Relaxed surfaces of Re4C2Os (P63/mmc)

Miller indices refer to the conventional cell with roughly a = 2.8 Å, c = 23.9 Å. A slab's termination, or an adsorbate's site, needn't be the most stable one. Unless it was free, the lattice is the bulk crystal's, which may come from another functional.

A (0001) slab (4 C, 2 Os and 8 Re atoms), relaxed in r2SCAN with the first 8 atoms held:
14
Lattice="2.8359 0 0 -1.418 2.456 0 0 0 36.2856" pbc="T T F"
Re 0 1.637 12.152
C 1.418 0.819 13.577
Re 0 1.637 14.934
Os 1.418 0.819 17.073
Re 0 1.637 19.212
C 1.418 0.819 20.569
Re 0 1.637 21.995
Re 1.418 0.819 24.104
Re 1.418 0.819 7.288
C 0 1.637 8.581
Re 1.418 0.819 10.053
C 0 1.637 25.508
Re 1.418 0.819 26.888
Os 0 1.637 28.907

A (10-10) slab (20 C, 10 Os and 40 Re atoms), relaxed in r2SCAN:
70
Lattice="2.8359 0 0 0 23.9048 0 0 0 25.1627" pbc="T T F"
Re 1.418 1.073 7.349
Re 1.418 10.879 7.349
Re 1.418 3.915 7.385
Re 1.418 8.037 7.385
C 1.418 14.412 7.419
C 1.418 21.445 7.419
Os 1.418 17.929 7.532
C 0 2.497 7.941
C 0 9.456 7.941
Re 0 13.007 8.043
Re 0 22.851 8.043
Re 0 15.735 8.053
Re 0 20.123 8.053
Os 0 5.976 8.165
Re 0 1.064 9.674
Re 0 3.819 9.71
Re 0 8.134 9.71
Re 0 10.888 9.674
C 0 14.442 9.738
Os 0 17.929 9.736
C 0 21.415 9.738
C 1.418 2.465 10.532
Os 1.418 5.976 10.548
C 1.418 9.487 10.532
Re 1.418 13.006 10.515
Re 1.418 15.783 10.549
Re 1.418 20.074 10.549
Re 1.418 22.851 10.515
Re 1.418 1.05 12.177
Re 1.418 3.829 12.178
Re 1.418 8.124 12.178
Re 1.418 10.902 12.177
C 1.418 14.419 12.174
Os 1.418 17.929 12.191
C 1.418 21.438 12.174
C 0 2.466 12.989
Os 0 5.976 12.971
C 0 9.486 12.989
Re 0 13.003 12.985
Re 0 15.781 12.984
Re 0 20.076 12.984
Re 0 22.855 12.985
Re 0 1.054 14.647
Re 0 3.831 14.613
Re 0 8.121 14.613
Re 0 10.899 14.647
C 0 14.418 14.631
Os 0 17.929 14.615
C 0 21.44 14.631
C 1.418 2.49 15.424
Os 1.418 5.976 15.427
C 1.418 9.463 15.424
Re 1.418 13.016 15.489
Re 1.418 15.771 15.452
Re 1.418 20.086 15.452
Re 1.418 22.841 15.489
Os 1.418 17.929 16.998
Re 1.418 1.054 17.12
Re 1.418 3.782 17.11
Re 1.418 8.17 17.11
Re 1.418 10.898 17.12
C 1.418 14.449 17.221
C 1.418 21.408 17.221
Os 0 5.976 17.631
C 0 2.46 17.743
C 0 9.493 17.743
Re 0 13.026 17.814
Re 0 15.868 17.778
Re 0 19.99 17.778
Re 0 22.831 17.814

A (10-11) slab (20 C, 10 Os and 40 Re atoms), relaxed in r2SCAN with the first 26 atoms held:
70
Lattice="2.8359 0 0 1.418 24.0307 0 0 0 26.9741" pbc="T T F"
Os 2.836 5.276 11.382
C 1.418 13.771 11.432
C 2.836 8.753 11.739
Os 1.418 17.249 11.789
Re 2.836 12.27 12.1
C 1.418 20.727 12.146
Re 2.836 15.037 12.385
Re 2.836 0.213 12.508
Re 2.836 2.98 12.792
Re 2.836 19.293 12.822
Re 2.836 22.061 13.106
Re 2.836 7.236 13.229
C 1.418 1.547 13.468
Re 2.836 10.004 13.514
Os 1.418 5.025 13.825
C 2.836 13.52 13.875
C 1.418 8.502 14.182
Os 2.836 16.998 14.232
Re 1.418 12.019 14.543
C 2.836 20.476 14.589
Re 1.418 14.786 14.828
Re 2.836 23.992 14.951
Re 1.418 2.729 15.235
Re 1.418 19.042 15.265
Re 1.418 21.81 15.549
Re 1.418 6.985 15.672
C 1.418 21.114 7.444
Re 2.836 0.69 7.715
Re 2.836 3.54 8.028
Re 2.836 19.829 8.013
Re 2.836 22.562 8.17
C 1.418 2.072 8.414
Re 2.836 7.649 8.455
Re 2.836 10.485 8.719
Os 1.418 5.514 9.019
C 2.836 14.001 9.13
C 1.418 9.005 9.153
Os 2.836 17.518 9.496
Re 1.418 12.527 9.624
C 2.836 20.946 9.724
Re 1.418 15.245 9.905
Re 1.418 0.464 10.014
Re 1.418 3.206 10.334
Re 1.418 19.535 10.408
Re 1.418 22.307 10.637
Re 1.418 7.505 10.778
C 2.836 1.781 11.014
Re 1.418 10.253 11.033
C 2.836 1.311 15.888
Re 1.418 9.756 15.98
Os 2.836 4.779 16.265
C 1.418 13.263 16.334
C 2.836 8.251 16.606
Os 1.418 16.741 16.613
Re 2.836 11.798 17.034
C 1.418 20.208 17.12
Re 2.836 14.56 17.287
Re 1.418 23.731 17.407
Re 2.836 2.416 17.705
Re 2.836 18.772 17.659
Re 2.836 21.539 17.884
C 1.418 1.026 18.184
Re 2.836 6.789 18.154
Re 2.836 9.504 18.436
Os 1.418 4.544 18.455
C 1.418 8.037 18.918
Os 2.836 16.508 18.924
C 2.836 13.034 18.977
Re 1.418 11.562 19.331
Re 1.418 14.422 19.588

A (10-12) slab (20 C, 10 Os and 40 Re atoms), relaxed in r2SCAN:
70
Lattice="2.8359 0 0 0 24.4043 0 0 0 26.4894" pbc="T T F"
Re 1.418 7.647 7.383
C 0 21.162 7.727
Os 0 5.509 7.834
Re 1.418 10.461 7.918
C 0 8.962 8.153
Re 1.418 19.828 8.17
Re 0 0.335 8.313
Re 1.418 22.538 8.58
C 1.418 13.94 8.667
Re 0 3.115 8.825
Re 0 12.417 9.009
C 1.418 1.628 9.155
Os 1.418 17.405 9.401
Re 0 15.097 9.564
Re 0 7.27 9.667
C 1.418 20.774 9.979
Os 1.418 5.036 10.106
Re 0 9.989 10.183
Re 0 19.311 10.531
Re 1.418 24.276 10.587
C 1.418 8.457 10.746
C 0 13.469 10.943
Re 0 22.044 11.011
Re 1.418 2.589 11.158
Re 1.418 11.908 11.424
C 0 1.1 11.689
Os 0 16.901 11.659
Re 1.418 14.635 11.991
Re 1.418 6.795 12.107
Os 0 4.539 12.444
C 0 20.337 12.391
Re 1.418 9.52 12.645
Re 1.418 18.838 12.916
Re 0 23.784 13.04
C 0 7.972 13.163
C 1.418 12.972 13.326
Re 1.418 21.564 13.449
Re 0 2.106 13.573
Re 0 11.424 13.845
Os 1.418 16.405 14.045
C 1.418 0.606 14.098
Re 0 14.149 14.382
Re 0 6.309 14.498
Os 1.418 4.043 14.831
C 1.418 19.844 14.801
Re 0 9.036 15.065
Re 0 18.355 15.332
C 1.418 7.475 15.546
Re 1.418 23.304 15.479
C 0 12.487 15.744
Re 0 21.072 15.902
Re 1.418 1.633 15.958
Re 1.418 10.955 16.306
Os 0 15.908 16.383
C 0 0.17 16.511
Re 1.418 13.674 16.822
Re 1.418 5.847 16.926
Os 0 3.539 17.088
C 0 19.316 17.335
Re 1.418 8.527 17.48
Re 1.418 17.829 17.664
C 0 7.004 17.822
Re 0 22.811 17.909
Re 1.418 20.609 18.177
Re 0 1.116 18.32
C 1.418 11.982 18.336
Re 0 10.483 18.571
Os 1.418 15.435 18.655
C 1.418 24.186 18.762
Re 0 13.297 19.107

A (20-21) slab (36 C, 18 Os and 72 Re atoms), relaxed in r2SCAN with the first 50 atoms held:
126
Lattice="2.8359 0 0 1.418 47.8727 0 0 0 26.0859" pbc="T T F"
C 2.836 45.102 10.939
Os 1.418 29.632 10.964
Re 1.418 0.759 11.12
C 1.418 33.123 11.144
Re 1.418 3.538 11.263
Re 1.418 36.653 11.325
Re 1.418 7.811 11.483
Re 1.418 39.432 11.468
Re 1.418 10.589 11.625
Re 1.418 43.705 11.687
C 1.418 14.119 11.807
Re 1.418 46.483 11.83
C 2.836 2.141 12.011
Os 1.418 17.611 11.986
Os 2.836 5.632 12.191
C 1.418 21.103 12.166
Re 1.418 24.633 12.347
C 2.836 9.124 12.37
Re 1.418 27.411 12.49
Re 2.836 12.654 12.551
Re 2.836 15.433 12.694
Re 1.418 31.684 12.709
Re 2.836 19.705 12.914
Re 1.418 34.463 12.852
C 1.418 37.993 13.033
Re 2.836 22.484 13.056
C 2.836 26.014 13.238
Os 1.418 41.484 13.213
Os 2.836 29.506 13.417
C 1.418 44.976 13.392
Re 2.836 0.633 13.573
C 2.836 32.997 13.596
Re 2.836 3.412 13.716
Re 2.836 36.527 13.778
Re 2.836 7.685 13.935
Re 2.836 39.306 13.92
Re 2.836 10.463 14.078
Re 2.836 43.579 14.14
C 2.836 13.993 14.26
Re 2.836 46.357 14.283
Os 2.836 17.485 14.439
C 1.418 2.015 14.464
Os 1.418 5.506 14.643
C 2.836 20.977 14.618
C 1.418 8.998 14.823
Re 2.836 24.507 14.8
Re 2.836 27.285 14.942
Re 1.418 12.528 15.004
Re 1.418 15.307 15.147
Re 2.836 31.558 15.162
C 1.418 21.247 7.45
Re 1.418 24.862 7.537
Re 1.418 27.725 7.704
Re 1.418 31.85 7.922
Re 1.418 34.693 8.038
Re 2.836 19.994 8.086
Re 2.836 22.729 8.101
C 2.836 26.279 8.163
C 1.418 38.211 8.289
Os 2.836 29.746 8.593
C 2.836 33.238 8.552
Os 1.418 41.723 8.554
C 1.418 45.248 8.649
Re 2.836 0.901 8.781
Re 2.836 36.778 8.845
Re 2.836 3.725 8.947
Re 2.836 39.506 8.986
Re 2.836 7.864 9.161
Re 2.836 43.891 9.205
Re 2.836 10.697 9.287
Re 2.836 46.618 9.358
C 1.418 2.285 9.45
C 2.836 14.228 9.51
Os 2.836 17.762 9.682
C 2.836 21.196 9.736
Os 1.418 5.756 9.815
C 1.418 9.252 9.8
Re 2.836 24.755 9.844
Re 2.836 27.51 10.022
Re 1.418 12.782 10.084
Re 1.418 15.512 10.211
Re 2.836 31.825 10.247
Re 2.836 34.58 10.363
Re 1.418 19.821 10.494
Re 1.418 22.601 10.581
C 2.836 38.124 10.606
C 1.418 26.122 10.775
Os 2.836 41.612 10.756
Re 2.836 34.34 15.328
Re 1.418 19.593 15.381
Re 1.418 22.344 15.543
C 2.836 37.861 15.502
Os 2.836 41.351 15.603
C 1.418 25.895 15.666
Os 1.418 29.383 15.865
C 2.836 44.84 15.931
Re 1.418 0.497 16.039
C 1.418 32.87 16.029
Re 1.418 3.227 16.195
Re 1.418 36.433 16.276
Re 1.418 7.611 16.42
Re 1.418 39.205 16.387
Re 1.418 10.34 16.547
Re 1.418 43.428 16.543
Re 1.418 46.202 16.632
C 2.836 1.863 16.748
Os 2.836 5.392 16.845
C 1.418 13.872 16.822
Os 1.418 17.362 16.816
C 2.836 8.907 17.114
C 1.418 20.834 17.204
Re 2.836 12.428 17.344
Re 1.418 24.379 17.278
Re 1.418 27.104 17.422
Re 2.836 15.257 17.471
Re 1.418 31.488 17.648
Re 2.836 19.39 17.695
Re 1.418 34.215 17.793
Re 2.836 22.224 17.869
Os 1.417 41.234 17.923
C 2.836 25.745 17.979
Os 2.836 29.262 18.069
C 1.418 37.768 18.151
C 2.836 32.775 18.348
Re 2.836 36.316 18.583
Re 2.836 39.186 18.693

A (10-13) slab (20 C, 10 Os and 40 Re atoms), relaxed in r2SCAN:
70
Lattice="2.8359 0 0 1.418 25.0146 0 0 0 26.1515" pbc="T T F"
C 1.418 20.059 7.445
C 2.836 12.701 7.693
Re 2.836 18.692 7.755
Re 1.418 11.282 7.983
Re 1.418 5.963 8.126
Os 2.836 3.771 8.375
Re 2.836 21.351 8.423
Re 1.418 23.569 8.362
Re 1.418 13.888 8.72
Re 1.418 8.738 8.85
Os 2.836 16.126 8.752
Re 2.836 1.28 9.13
C 2.836 7.181 9.059
C 2.836 24.778 9.322
C 2.836 19.451 9.646
C 1.418 12.034 9.904
Re 1.418 17.94 10.062
Re 2.836 10.472 10.276
Re 2.836 5.346 10.361
Os 1.418 3.07 10.578
Re 2.836 22.893 10.585
Re 1.418 20.622 10.792
Os 1.418 15.43 10.958
Re 2.836 13.145 11.052
Re 2.836 7.99 11.163
Re 1.418 0.534 11.403
C 1.418 6.414 11.551
C 1.418 24.009 11.794
C 1.418 18.794 12.004
C 2.836 11.363 12.247
Re 2.836 17.244 12.385
Re 1.418 9.771 12.607
Re 1.418 4.625 12.744
Os 2.836 2.35 12.874
Re 1.418 22.162 12.977
Re 2.836 19.909 13.175
Os 2.836 14.707 13.277
Re 1.418 12.432 13.408
Re 1.418 7.286 13.544
Re 1.418 24.827 13.767
C 2.836 5.694 13.904
C 2.836 23.277 14.147
C 2.836 18.063 14.357
C 1.418 10.644 14.601
Re 1.418 16.523 14.749
Re 2.836 9.067 14.988
Re 2.836 3.912 15.1
Os 1.418 1.627 15.193
Re 2.836 21.449 15.359
Os 1.418 13.987 15.573
Re 1.418 19.178 15.567
Re 2.836 11.711 15.79
Re 2.836 6.585 15.875
Re 2.836 24.132 16.089
C 1.418 5.023 16.247
C 1.418 22.62 16.505
C 1.418 17.294 16.829
Re 2.836 15.777 17.022
C 2.836 9.876 17.093
Re 1.418 8.319 17.302
Os 2.836 0.931 17.399
Re 1.418 3.17 17.431
Re 1.418 20.721 17.728
Os 2.836 13.287 17.776
Re 2.836 18.503 17.789
Re 1.418 11.094 18.025
Re 1.418 5.775 18.169
Re 1.418 23.38 18.396
C 2.836 4.356 18.459
C 2.836 22.012 18.707

A (20-23) slab (36 C, 18 Os and 72 Re atoms), relaxed in r2SCAN with the first 52 atoms held:
126
Lattice="2.8359 0 0 1.418 48.3741 0 0 0 26.6075" pbc="T T F"
C 2.836 8.364 11.103
C 1.418 25.454 11.252
Re 2.836 31.148 11.301
Re 1.418 48.17 11.439
Re 2.836 43.21 11.503
Re 2.836 11.858 11.642
Os 1.418 16.847 11.582
Re 2.836 33.898 11.725
Os 1.418 28.909 11.784
Re 2.836 2.545 11.863
Re 2.836 45.96 11.927
Re 2.836 14.608 12.065
C 1.418 20.302 12.115
C 1.418 32.364 12.317
C 2.836 37.391 12.263
C 1.418 1.079 12.466
Re 2.836 6.774 12.515
Re 2.836 18.836 12.717
Re 1.418 23.796 12.653
Os 2.836 40.847 12.796
Re 2.836 9.524 12.939
Re 1.418 35.858 12.855
Os 1.418 4.535 12.998
Re 2.836 21.586 13.141
Re 1.418 26.545 13.077
Re 1.418 38.608 13.279
C 2.836 44.302 13.328
C 1.418 7.99 13.531
C 2.836 13.017 13.477
C 2.836 25.079 13.679
Re 1.418 30.774 13.729
Re 1.418 42.836 13.931
Re 2.836 47.796 13.867
Os 2.836 16.473 14.01
Re 1.418 11.484 14.069
Os 2.836 28.535 14.212
Re 1.418 33.524 14.152
Re 1.418 2.171 14.291
Re 1.418 45.586 14.355
Re 1.418 14.233 14.493
C 2.836 19.928 14.542
C 2.836 31.99 14.744
C 1.418 37.017 14.691
C 2.836 0.705 14.893
Re 1.418 6.4 14.942
Re 1.418 18.462 15.144
Re 2.836 23.422 15.08
Os 1.418 40.473 15.223
Re 2.836 35.484 15.283
Os 2.836 4.161 15.425
Re 1.418 9.149 15.366
Re 2.836 26.171 15.504
C 1.418 20.925 7.439
Re 2.836 7.387 7.782
Re 2.836 19.613 7.943
Re 1.418 24.51 7.895
Re 2.836 10.231 8.189
Re 2.836 22.333 8.24
Os 1.418 5.27 8.341
Re 1.418 27.338 8.347
C 1.418 8.742 8.48
C 2.836 25.854 8.663
C 2.836 44.958 8.672
C 2.836 13.734 8.773
Re 1.418 31.431 8.996
Re 1.418 0.162 9.124
Re 1.418 12.236 9.194
Re 1.418 43.637 9.153
Os 2.836 17.231 9.303
Os 2.836 29.267 9.433
Re 1.418 34.24 9.409
Re 1.418 2.937 9.485
Re 1.418 46.358 9.483
Re 1.418 14.937 9.606
C 2.836 20.641 9.709
C 2.836 32.746 9.772
C 2.836 1.475 9.935
C 1.418 37.732 9.987
Re 1.418 7.129 10.077
Re 2.836 24.177 10.181
Re 1.418 19.198 10.318
Re 2.836 36.231 10.412
Re 1.418 9.875 10.475
Os 1.418 41.228 10.509
Os 2.836 4.91 10.636
Re 2.836 26.9 10.633
Re 1.418 21.957 10.688
Re 2.836 38.935 10.811
C 1.418 44.657 10.921
C 1.418 13.39 11.076
Re 1.418 21.205 15.6
Re 2.836 38.239 15.722
C 1.418 43.908 15.835
C 2.836 7.617 15.93
C 1.418 12.635 15.917
C 1.418 24.723 16.092
Re 2.836 30.437 16.19
Re 2.836 42.445 16.33
Re 1.418 47.403 16.309
Os 1.418 16.095 16.373
Re 2.836 11.133 16.537
Os 1.418 28.145 16.501
Re 2.836 33.14 16.591
Re 2.836 1.729 16.742
Re 2.836 45.193 16.681
Re 2.836 13.879 16.935
C 1.418 31.641 17.018
C 1.418 19.529 17.089
C 1.418 0.32 17.152
C 2.836 36.625 17.295
Re 2.836 6.075 17.401
Re 2.836 18.068 17.525
Re 1.418 23.028 17.543
Os 2.836 40.1 17.482
Os 1.418 3.821 17.602
Re 1.418 35.146 17.589
Re 2.836 8.775 17.819
Re 2.836 20.845 17.898
Re 1.418 25.747 17.862
Re 1.418 37.975 18.007
C 1.418 7.287 18.226
C 2.836 24.43 18.353
C 2.836 12.27 18.531
Os 2.836 15.739 18.67
Re 1.418 10.781 18.821
Re 1.418 13.622 19.228

A (20-27) slab (36 C, 18 Os and 72 Re atoms), relaxed in r2SCAN with the first 56 atoms held:
126
Lattice="2.8359 0 0 1.418 50.8068 0 0 0 25.1676" pbc="T T F"
Re 2.836 0.84 10.608
Re 1.418 8.316 10.686
C 1.418 37.461 10.727
Re 1.418 13.473 10.801
Os 2.836 15.763 10.754
Re 1.418 23.21 10.822
C 2.836 44.872 10.782
Re 2.836 20.948 10.879
Os 1.418 28.395 10.947
Re 2.836 30.685 10.9
C 2.836 50.093 10.919
C 2.836 6.697 10.974
Re 2.836 35.843 11.015
Re 1.418 43.318 11.093
Re 1.418 25.828 11.764
Re 2.836 33.303 11.842
C 1.418 11.642 11.882
C 2.836 19.053 11.937
Os 1.418 40.751 11.91
Re 2.836 38.461 11.956
Re 1.418 45.936 12.034
Re 2.836 48.198 11.978
Os 1.418 2.576 12.102
Re 2.836 4.867 12.056
C 2.836 24.274 12.075
C 1.418 31.685 12.13
Re 2.836 10.024 12.17
Re 1.418 17.499 12.248
Re 1.418 0.009 12.919
Re 2.836 7.485 12.997
C 2.836 36.63 13.038
Re 2.836 12.642 13.112
Os 1.418 14.932 13.065
Re 2.836 22.379 13.133
C 1.418 44.041 13.093
Re 1.418 20.117 13.19
Re 1.418 29.854 13.211
C 1.418 49.262 13.23
C 1.418 5.866 13.285
Os 2.836 27.564 13.258
Re 1.418 35.012 13.326
Re 2.836 42.487 13.404
Re 2.836 24.997 14.075
C 2.836 10.811 14.193
C 1.418 18.222 14.248
Re 1.418 32.472 14.153
Os 2.836 39.92 14.221
Re 1.418 37.63 14.267
Re 2.836 45.105 14.345
Re 1.418 47.367 14.289
Os 2.836 1.745 14.413
Re 1.418 4.036 14.367
C 1.418 23.443 14.386
C 2.836 30.854 14.441
Re 1.418 9.193 14.481
Re 2.836 16.668 14.56
C 1.418 13.167 7.405
Re 2.836 6.396 7.545
C 2.836 20.575 7.491
Re 2.836 11.736 7.635
Os 1.418 4.209 7.665
Re 1.418 19.19 7.72
Re 1.418 1.613 8.393
Re 2.836 9.157 8.388
C 1.418 7.598 8.515
Re 2.836 14.308 8.478
C 2.836 38.172 8.544
C 2.836 0.129 8.636
Os 1.418 16.548 8.587
Re 1.418 21.799 8.553
Re 2.836 24.008 8.621
C 1.418 45.609 8.631
Re 1.418 31.421 8.693
Os 2.836 29.217 8.817
Re 1.418 36.729 8.781
Re 2.836 44.216 8.863
Re 2.836 26.671 9.478
Re 1.418 34.154 9.55
C 2.836 12.416 9.591
Re 1.418 39.303 9.612
Re 1.418 5.694 9.733
C 1.418 19.845 9.651
C 1.418 25.145 9.665
C 2.836 32.583 9.691
Os 2.836 41.547 9.737
Re 2.836 46.821 9.692
Re 1.418 49.069 9.677
Os 2.836 3.388 9.844
Re 1.418 10.834 9.884
Re 2.836 18.312 9.968
Re 1.418 50.004 15.202
Re 1.418 6.674 15.282
Os 2.836 14.104 15.32
Re 1.418 11.808 15.434
Re 1.418 21.549 15.424
Os 1.418 26.753 15.439
Re 2.836 19.287 15.522
C 1.418 35.731 15.477
C 2.836 43.169 15.506
C 2.836 48.469 15.516
C 2.836 5.093 15.577
Re 2.836 29.005 15.553
Re 2.836 34.16 15.618
Re 1.418 41.643 15.69
Re 1.418 24.121 16.318
Re 2.836 31.579 16.386
Os 1.418 39.098 16.351
Re 2.836 36.894 16.474
Re 1.418 44.308 16.548
Os 1.418 0.961 16.58
C 1.418 9.919 16.642
C 1.418 30.137 16.62
Re 2.836 46.517 16.612
Re 2.836 3.203 16.693
C 2.836 17.356 16.721
C 2.836 22.614 16.732
Re 2.836 8.352 16.775
Re 1.418 15.847 16.824
Re 2.836 49.126 17.446
Re 2.836 5.774 17.531
Os 1.418 13.302 17.485
Re 2.836 11.095 17.636
Re 2.836 20.727 17.642
Re 1.418 18.562 17.716
C 1.418 47.74 17.673
C 1.418 4.343 17.764

A (10-17) slab (24 C, 12 Os and 48 Re atoms), relaxed in r2SCAN:
84
Lattice="2.8359 0 0 1.418 29.445 0 0 0 25.326" pbc="T T F"
Re 2.836 11.831 7.371
Re 2.836 20.481 7.515
C 1.418 24.767 7.507
C 2.836 3.882 7.607
Re 1.418 8.218 7.657
C 2.836 9.809 7.668
Re 2.836 26.263 7.683
Os 2.836 29.007 7.707
Re 1.418 5.397 7.753
Re 1.418 16.8 7.823
C 2.836 18.388 7.816
Os 1.418 13.983 7.961
Re 1.418 22.665 7.968
Re 2.836 1.783 8.099
Re 1.418 10.417 9.246
Re 1.418 19.032 9.388
C 2.836 23.33 9.447
C 1.418 2.414 9.532
Re 2.836 6.708 9.593
Re 1.418 24.918 9.607
Os 1.418 27.576 9.56
Re 2.836 4.05 9.704
C 1.418 8.319 9.702
Re 2.836 15.331 9.75
Os 2.836 12.62 9.818
C 1.418 16.919 9.847
Re 2.836 21.232 9.926
Re 1.418 0.358 10.094
Re 2.836 8.988 11.205
Re 2.836 17.599 11.378
C 1.418 21.898 11.46
Os 2.836 26.172 11.545
C 2.836 1.001 11.567
Re 1.418 5.297 11.605
Re 2.836 23.461 11.587
Re 1.418 2.612 11.712
Re 1.418 13.893 11.747
C 2.836 6.926 11.753
Os 1.418 11.193 11.824
C 2.836 15.485 11.875
Re 1.418 19.79 11.958
Re 1.418 28.382 12.116
Re 1.418 7.565 13.21
Re 1.418 16.156 13.368
C 2.836 20.461 13.451
Os 1.418 24.754 13.502
Re 2.836 3.889 13.614
Re 1.418 22.053 13.579
C 2.836 29.02 13.573
Re 2.836 1.204 13.721
Re 2.836 12.485 13.739
C 1.418 5.501 13.759
Os 2.836 9.775 13.781
C 1.418 14.049 13.866
Re 2.836 18.347 13.948
Re 2.836 26.958 14.121
Re 2.836 6.143 15.232
Re 2.836 14.714 15.4
C 1.418 19.027 15.479
Os 2.836 23.326 15.508
Re 1.418 2.452 15.622
Re 2.836 20.616 15.576
C 1.418 27.627 15.624
Re 1.418 11.029 15.719
Re 2.836 29.238 15.733
C 2.836 4.087 15.794
Os 1.418 8.37 15.767
C 2.836 12.617 15.879
Re 1.418 16.915 15.938
Re 1.418 25.53 16.08
Re 1.418 4.718 17.227
Re 1.418 13.281 17.358
Os 1.418 21.964 17.365
C 2.836 17.558 17.51
Re 1.418 19.146 17.503
Re 2.836 1.104 17.573
Os 2.836 6.939 17.619
Re 2.836 9.683 17.643
C 1.418 2.619 17.719
C 2.836 26.138 17.658
Re 1.418 27.729 17.669
C 1.418 11.179 17.819
Re 2.836 15.465 17.811
Re 2.836 24.115 17.955
